Relaxed structures from a DFT study of CoCp(CO)2 adsorbed on bare α-quartz SiO2(0001), closed by siloxane bridges

They can include metastable forms and reference structures, such as a clean host or a free molecule. Learned potentials proposed many of the starting structures, and made any amorphous part.

A slab (C7CoH19O79Si35), relaxed in r2SCAN+rVV10 with the first 56 atoms held:
141
Lattice="12.8783 0 0 -6.4392 11.153 0 0 0 29" pbc="T T F"
O 4.898 0.035 5
H 0.004 0.703 5.009
O 0.299 1.628 5
H 8.283 2.296 5.009
O 8.578 3.221 5
H 3.683 3.89 5.009
O 3.978 4.815 5
H -0.916 5.483 5.009
O -0.621 6.408 5
H 7.363 7.076 5.009
O 7.658 8.001 5
H 2.764 8.669 5.009
O 3.058 9.595 5
H -1.836 10.263 5.009
H 6.634 0.006 5.192
H 2.035 1.599 5.192
H 10.314 3.192 5.192
H 5.714 4.786 5.192
H 1.115 6.379 5.192
H -3.485 7.972 5.192
H 4.794 9.565 5.192
O 7.541 0.274 5.441
O 2.942 1.867 5.441
O -1.658 3.46 5.441
O 6.621 5.053 5.441
O 2.022 6.647 5.441
O -2.578 8.24 5.441
O 5.701 9.833 5.441
Si 4.106 0.968 6.098
Si -0.493 2.562 6.098
Si 7.786 4.155 6.098
Si 3.187 5.748 6.098
Si -1.413 7.341 6.098
Si 6.866 8.935 6.098
Si 2.267 10.528 6.098
O 9.677 0.513 6.697
O 5.077 2.107 6.697
O 0.478 3.7 6.697
O 8.757 5.293 6.697
O 4.157 6.887 6.697
O -0.442 8.48 6.697
O -5.042 10.073 6.697
O -0.869 1.538 7.291
O 7.41 3.131 7.291
O 2.81 4.724 7.291
O -1.789 6.317 7.291
O 6.49 7.911 7.291
O 1.891 9.504 7.291
O -2.709 11.097 7.291
Si 10.744 0.739 7.89
Si 6.144 2.333 7.89
Si 1.545 3.926 7.89
Si -3.054 5.519 7.89
Si 5.224 7.113 7.89
Si 0.625 8.706 7.89
Si -3.974 10.299 7.89
O 1.038 7.255 8.449
O 6.541 0.88 8.459
O 1.946 2.475 8.461
O 10.225 4.066 8.454
O 5.619 5.66 8.458
O -3.575 8.847 8.458
O 4.708 10.441 8.46
O 10.143 1.571 9.129
O 5.552 3.167 9.133
O 0.953 4.763 9.133
O -3.643 6.355 9.135
O 4.636 7.949 9.135
O 0.032 9.538 9.134
O -4.563 11.135 9.134
Si 1.864 1.481 9.721
Si 10.134 3.071 9.713
Si 5.539 4.667 9.719
Si 0.947 6.265 9.711
Si -3.658 7.855 9.721
Si 4.625 9.449 9.721
Si 0.02 11.039 9.719
O 7.703 0.236 10.688
O 0.554 1.586 10.673
O 3.106 1.836 10.694
O 8.818 3.183 10.657
O -1.498 3.41 10.683
O 4.226 4.767 10.671
O 6.78 5.024 10.69
O -0.369 6.392 10.651
O 2.189 6.612 10.687
O 7.909 7.963 10.671
O -2.415 8.214 10.691
O 3.312 9.552 10.671
O 5.867 9.805 10.693
O -1.292 11.143 10.671
Si 7.834 0.32 12.303
Si 0.505 1.433 12.297
Si 3.233 1.909 12.308
Si 8.784 3.029 12.283
Si -1.368 3.504 12.298
Si 4.189 4.618 12.296
Si 6.912 5.098 12.305
Si -0.413 6.216 12.273
Si 2.314 6.691 12.3
Si 7.868 7.805 12.297
Si -2.288 8.284 12.307
Si 3.269 9.401 12.297
Si 5.993 9.877 12.308
Si -1.329 10.991 12.296
O 8.868 1.478 12.692
O 4.259 3.068 12.718
O -0.319 4.66 12.655
O 7.945 6.253 12.701
O 3.341 7.848 12.711
O -1.255 9.439 12.713
O -5.855 11.036 12.715
O -1.755 6.866 12.849
O 3.763 0.494 12.859
O 6.38 0.598 12.934
O -0.838 2.093 12.859
O 1.779 2.189 12.943
O 7.437 3.679 12.851
O 10.054 3.798 12.913
O 2.84 5.275 12.857
O 5.457 5.378 12.936
O 0.858 6.966 12.931
O 6.522 8.461 12.858
O -3.74 8.565 12.938
O 1.922 10.056 12.857
O 4.54 10.156 12.939
H 1.301 4.106 14.718
O -3.359 5.956 15.477
H 0.467 6.527 15.549
O 10.245 1.906 15.648
C 0.892 4.346 15.686
C -2.463 5.29 15.757
C 10.852 2.86 15.866
C 0.454 5.614 16.125
Co -1.14 4.289 16.198
H 0.826 2.365 16.717
C 0.637 3.427 16.749
C -0.026 5.489 17.481
C 0.106 4.144 17.872
H -0.434 6.29 18.076
H -0.177 3.718 18.821

A slab (C7CoH19O79Si35), relaxed in r2SCAN+rVV10 with the first 56 atoms held:
141
Lattice="12.8783 0 0 -6.4392 11.153 0 0 0 29" pbc="T T F"
O 4.898 0.035 5
H 0.004 0.703 5.009
O 0.299 1.628 5
H 8.283 2.296 5.009
O 8.578 3.221 5
H 3.683 3.89 5.009
O 3.978 4.815 5
H -0.916 5.483 5.009
O -0.621 6.408 5
H 7.363 7.076 5.009
O 7.658 8.001 5
H 2.764 8.669 5.009
O 3.058 9.595 5
H -1.836 10.263 5.009
H 6.634 0.006 5.192
H 2.035 1.599 5.192
H 10.314 3.192 5.192
H 5.714 4.786 5.192
H 1.115 6.379 5.192
H -3.485 7.972 5.192
H 4.794 9.565 5.192
O 7.541 0.274 5.441
O 2.942 1.867 5.441
O -1.658 3.46 5.441
O 6.621 5.053 5.441
O 2.022 6.647 5.441
O -2.578 8.24 5.441
O 5.701 9.833 5.441
Si 4.106 0.968 6.098
Si -0.493 2.562 6.098
Si 7.786 4.155 6.098
Si 3.187 5.748 6.098
Si -1.413 7.341 6.098
Si 6.866 8.935 6.098
Si 2.267 10.528 6.098
O 9.677 0.513 6.697
O 5.077 2.107 6.697
O 0.478 3.7 6.697
O 8.757 5.293 6.697
O 4.157 6.887 6.697
O -0.442 8.48 6.697
O -5.042 10.073 6.697
O -0.869 1.538 7.291
O 7.41 3.131 7.291
O 2.81 4.724 7.291
O -1.789 6.317 7.291
O 6.49 7.911 7.291
O 1.891 9.504 7.291
O -2.709 11.097 7.291
Si 10.744 0.739 7.89
Si 6.144 2.333 7.89
Si 1.545 3.926 7.89
Si -3.054 5.519 7.89
Si 5.224 7.113 7.89
Si 0.625 8.706 7.89
Si -3.974 10.299 7.89
O 6.551 0.882 8.454
O 1.942 2.472 8.453
O 10.229 4.069 8.459
O 5.628 5.662 8.457
O 1.026 7.255 8.46
O -3.577 8.845 8.455
O 4.705 10.441 8.461
O 10.155 1.576 9.134
O 5.555 3.169 9.134
O 0.959 4.762 9.136
O -3.656 6.35 9.129
O 4.632 7.948 9.133
O 0.034 9.542 9.133
O -4.566 11.133 9.133
Si 1.861 1.482 9.716
Si 10.145 3.076 9.72
Si 5.545 4.67 9.719
Si 0.948 6.262 9.72
Si -3.664 7.85 9.713
Si 4.624 9.447 9.721
Si 0.026 11.043 9.716
O 5.155 0.01 10.664
O 7.713 0.237 10.686
O 0.55 1.591 10.667
O 3.105 1.839 10.682
O 8.834 3.182 10.67
O -1.49 3.432 10.692
O 4.233 4.782 10.667
O 6.789 5.022 10.69
O -0.364 6.364 10.673
O 2.189 6.621 10.693
O 7.909 7.961 10.669
O -2.411 8.189 10.676
O 3.312 9.551 10.673
O 5.866 9.797 10.693
Si 7.836 0.32 12.3
Si 0.515 1.435 12.293
Si 3.237 1.912 12.298
Si 8.79 3.029 12.295
Si -1.363 3.503 12.307
Si 4.193 4.619 12.292
Si 6.916 5.1 12.306
Si -0.405 6.21 12.296
Si 2.319 6.69 12.308
Si 7.873 7.809 12.295
Si -2.279 8.282 12.288
Si 3.275 9.4 12.297
Si 6 9.878 12.309
Si -1.328 10.994 12.289
O 8.867 1.476 12.707
O 4.274 3.065 12.69
O -0.333 4.661 12.715
O 7.949 6.256 12.709
O 3.345 7.85 12.717
O -1.234 9.434 12.663
O -5.846 11.036 12.698
O 3.757 0.488 12.839
O 6.383 0.597 12.932
O -0.833 2.088 12.857
O 1.785 2.195 12.931
O 7.446 3.685 12.858
O 10.062 3.784 12.938
O 2.846 5.273 12.855
O 5.462 5.38 12.934
O -1.749 6.872 12.86
O 0.864 6.97 12.942
O 6.528 8.463 12.86
O -3.727 8.564 12.926
O 1.928 10.059 12.861
O 4.545 10.158 12.939
H 0.456 9.112 14.744
H -1.608 7.546 15.467
O -4.491 10.214 15.516
O 4.878 1.931 15.615
C -0.044 9.112 15.699
C 4.829 0.805 15.85
C -3.372 10.235 15.785
C -1.125 8.293 16.079
Co -1.708 10.285 16.204
C 0.229 9.983 16.8
H 0.982 10.756 16.814
C -1.495 8.626 17.434
C -0.641 9.651 17.887
H -2.3 8.173 17.991
H -0.664 10.127 18.854

A slab (C7CoH19O79Si35), relaxed in r2SCAN+rVV10 with the first 56 atoms held:
141
Lattice="12.8783 0 0 -6.4392 11.153 0 0 0 29" pbc="T T F"
O 4.898 0.035 5
H 0.004 0.703 5.009
O 0.299 1.628 5
H 8.283 2.296 5.009
O 8.578 3.221 5
H 3.683 3.89 5.009
O 3.978 4.815 5
H -0.916 5.483 5.009
O -0.621 6.408 5
H 7.363 7.076 5.009
O 7.658 8.001 5
H 2.764 8.669 5.009
O 3.058 9.595 5
H -1.836 10.263 5.009
H 6.634 0.006 5.192
H 2.035 1.599 5.192
H 10.314 3.192 5.192
H 5.714 4.786 5.192
H 1.115 6.379 5.192
H -3.485 7.972 5.192
H 4.794 9.565 5.192
O 7.541 0.274 5.441
O 2.942 1.867 5.441
O -1.658 3.46 5.441
O 6.621 5.053 5.441
O 2.022 6.647 5.441
O -2.578 8.24 5.441
O 5.701 9.833 5.441
Si 4.106 0.968 6.098
Si -0.493 2.562 6.098
Si 7.786 4.155 6.098
Si 3.187 5.748 6.098
Si -1.413 7.341 6.098
Si 6.866 8.935 6.098
Si 2.267 10.528 6.098
O 9.677 0.513 6.697
O 5.077 2.107 6.697
O 0.478 3.7 6.697
O 8.757 5.293 6.697
O 4.157 6.887 6.697
O -0.442 8.48 6.697
O -5.042 10.073 6.697
O -0.869 1.538 7.291
O 7.41 3.131 7.291
O 2.81 4.724 7.291
O -1.789 6.317 7.291
O 6.49 7.911 7.291
O 1.891 9.504 7.291
O -2.709 11.097 7.291
Si 10.744 0.739 7.89
Si 6.144 2.333 7.89
Si 1.545 3.926 7.89
Si -3.054 5.519 7.89
Si 5.224 7.113 7.89
Si 0.625 8.706 7.89
Si -3.974 10.299 7.89
O 1.958 2.475 8.449
O 6.54 0.88 8.458
O 10.222 4.067 8.458
O 5.627 5.662 8.46
O 1.021 7.253 8.458
O -3.573 8.848 8.46
O 4.705 10.439 8.454
O 10.156 1.575 9.135
O 5.556 3.169 9.134
O 0.952 4.758 9.134
O -3.643 6.355 9.134
O 4.622 7.945 9.128
O 0.034 9.541 9.134
O -4.565 11.136 9.133
Si 1.868 1.485 9.71
Si 10.14 3.075 9.721
Si 5.544 4.669 9.721
Si 0.94 6.258 9.719
Si -3.655 7.854 9.72
Si 4.614 9.444 9.714
Si 0.021 11.04 9.72
O 7.701 0.245 10.691
O 0.552 1.613 10.651
O 3.109 1.833 10.687
O 8.829 3.181 10.672
O -1.496 3.435 10.691
O 4.232 4.772 10.671
O 6.787 5.024 10.692
O -0.371 6.363 10.671
O 2.184 6.609 10.688
O 7.913 7.959 10.672
O -2.413 8.209 10.693
O 3.299 9.558 10.658
O 5.86 9.783 10.683
O -1.292 11.141 10.671
Si 7.832 0.318 12.307
Si 0.508 1.437 12.272
Si 3.234 1.912 12.301
Si 8.789 3.025 12.298
Si -1.368 3.504 12.307
Si 4.189 4.622 12.297
Si 6.913 5.097 12.308
Si -0.409 6.21 12.296
Si 2.316 6.693 12.303
Si 7.865 7.805 12.296
Si -2.285 8.281 12.307
Si 3.265 9.402 12.284
Si 5.991 9.877 12.298
Si -1.33 10.992 12.296
O 8.865 1.473 12.705
O 4.261 3.068 12.711
O -0.334 4.659 12.714
O 7.943 6.255 12.714
O 3.349 7.851 12.691
O -1.26 9.442 12.718
O -5.838 11.033 12.653
O -0.835 2.085 12.847
O 3.76 0.495 12.857
O 6.377 0.598 12.937
O 1.778 2.185 12.932
O 7.442 3.681 12.859
O 10.059 3.785 12.939
O 2.842 5.276 12.857
O 5.46 5.376 12.939
O -1.756 6.867 12.859
O 0.861 6.971 12.934
O 6.522 8.465 12.858
O -3.74 8.561 12.942
O 1.918 10.052 12.852
O 4.535 10.171 12.914
H -4.199 10.456 14.656
O 10.531 1.174 15.504
H 1.453 1.685 15.63
O 4.699 8.26 15.645
C -4.586 10.648 15.643
C 11.411 0.483 15.771
C 5.336 9.194 15.862
C 1.439 0.743 16.159
Co 6.27 10.593 16.191
H -4.659 8.617 16.565
C -4.833 9.678 16.658
C 0.989 0.553 17.516
C -5.332 10.341 17.829
H 0.606 1.327 18.163
H -5.601 9.865 18.758

A slab (C7CoH19O79Si35), relaxed in r2SCAN+rVV10 with the first 56 atoms held:
141
Lattice="12.8783 0 0 -6.4392 11.153 0 0 0 29" pbc="T T F"
O 4.898 0.035 5
H 0.004 0.703 5.009
O 0.299 1.628 5
H 8.283 2.296 5.009
O 8.578 3.221 5
H 3.683 3.89 5.009
O 3.978 4.815 5
H -0.916 5.483 5.009
O -0.621 6.408 5
H 7.363 7.076 5.009
O 7.658 8.001 5
H 2.764 8.669 5.009
O 3.058 9.595 5
H -1.836 10.263 5.009
H 6.634 0.006 5.192
H 2.035 1.599 5.192
H 10.314 3.192 5.192
H 5.714 4.786 5.192
H 1.115 6.379 5.192
H -3.485 7.972 5.192
H 4.794 9.565 5.192
O 7.541 0.274 5.441
O 2.942 1.867 5.441
O -1.658 3.46 5.441
O 6.621 5.053 5.441
O 2.022 6.647 5.441
O -2.578 8.24 5.441
O 5.701 9.833 5.441
Si 4.106 0.968 6.098
Si -0.493 2.562 6.098
Si 7.786 4.155 6.098
Si 3.187 5.748 6.098
Si -1.413 7.341 6.098
Si 6.866 8.935 6.098
Si 2.267 10.528 6.098
O 9.677 0.513 6.697
O 5.077 2.107 6.697
O 0.478 3.7 6.697
O 8.757 5.293 6.697
O 4.157 6.887 6.697
O -0.442 8.48 6.697
O -5.042 10.073 6.697
O -0.869 1.538 7.291
O 7.41 3.131 7.291
O 2.81 4.724 7.291
O -1.789 6.317 7.291
O 6.49 7.911 7.291
O 1.891 9.504 7.291
O -2.709 11.097 7.291
Si 10.744 0.739 7.89
Si 6.144 2.333 7.89
Si 1.545 3.926 7.89
Si -3.054 5.519 7.89
Si 5.224 7.113 7.89
Si 0.625 8.706 7.89
Si -3.974 10.299 7.89
O 6.542 0.881 8.461
O 1.955 2.475 8.454
O 10.22 4.064 8.452
O 5.628 5.663 8.46
O 1.027 7.255 8.457
O -3.574 8.847 8.459
O 4.702 10.438 8.454
O 10.154 1.573 9.134
O 5.555 3.17 9.134
O 0.955 4.761 9.134
O -3.64 6.354 9.136
O 4.619 7.943 9.128
O 0.033 9.541 9.133
O -4.565 11.136 9.133
Si 1.866 1.484 9.716
Si 10.14 3.075 9.716
Si 5.544 4.669 9.72
Si 0.944 6.262 9.719
Si -3.652 7.854 9.72
Si 4.613 9.442 9.712
Si 0.022 11.04 9.722
O 7.703 0.24 10.694
O 0.554 1.606 10.66
O 3.111 1.829 10.69
O 8.828 3.183 10.667
O -1.496 3.436 10.683
O 4.233 4.772 10.672
O 6.787 5.026 10.692
O -0.368 6.373 10.667
O 2.189 6.613 10.69
O 7.915 7.956 10.672
O -2.411 8.213 10.693
O 3.306 9.554 10.666
O 5.866 9.778 10.674
O -1.29 11.143 10.674
Si 7.837 0.318 12.31
Si 0.508 1.433 12.284
Si 3.232 1.91 12.304
Si 8.792 3.026 12.292
Si -1.364 3.504 12.299
Si 4.188 4.619 12.296
Si 6.914 5.095 12.307
Si -0.407 6.21 12.292
Si 2.315 6.692 12.305
Si 7.872 7.802 12.295
Si -2.281 8.282 12.308
Si 3.27 9.402 12.292
Si 5.998 9.874 12.285
Si -1.327 10.992 12.299
O 8.87 1.475 12.7
O 4.262 3.067 12.711
O -0.326 4.657 12.693
O 7.943 6.253 12.715
O 3.348 7.849 12.707
O -1.256 9.442 12.718
O -5.834 11.025 12.655
O -0.848 2.077 12.834
O 3.764 0.496 12.864
O 6.381 0.598 12.94
O 1.778 2.186 12.935
O 7.444 3.679 12.856
O 10.062 3.787 12.932
O 2.844 5.278 12.859
O 5.461 5.374 12.94
O -1.755 6.864 12.854
O 0.861 6.972 12.934
O 6.528 8.464 12.859
O -3.736 8.561 12.941
O 1.925 10.054 12.857
O 4.549 10.157 12.922
H -4.274 10.583 14.762
O 10.087 0.504 15.512
H 6.544 9.012 15.488
O 0.111 3.403 15.635
C -4.778 10.587 15.714
C 11.205 0.535 15.781
C 0.071 2.275 15.863
C 7.021 9.764 16.098
Co -0.012 0.6 16.21
C 1.926 0.312 16.811
H 2.674 1.091 16.821
C 6.648 10.102 17.45
C -5.384 11.135 17.898
H 5.845 9.648 18.008
H 1.027 0.465 18.861
